Relaxed crystal structures

YMnCu4 (F-43m), relaxed in r2SCAN:
{"group": "F-43m", "cell": {"a": 7.096}, "sites": [["Y", "4a", 0, 0, 0], ["Mn", "4c", 0.25, 0.25, 0.25], ["Cu", "16e", 0.6235, 0.6235, 0.6235]]}

YMnCo4 (I-4m2), relaxed in r2SCAN:
{"group": "I-4m2", "cell": {"a": 4.805, "c": 7.259}, "sites": [["Y", "2a", 0, 0, 0], ["Mn", "2c", 0, 0.5, 0.25], ["Co", "8i", 0.2462, 0, 0.3733]]}

YMnFe4 (F-43m), relaxed in r2SCAN:
{"group": "F-43m", "cell": {"a": 7.107}, "sites": [["Y", "4a", 0, 0, 0], ["Mn", "4c", 0.25, 0.25, 0.25], ["Fe", "16e", 0.6247, 0.6247, 0.6247]]}
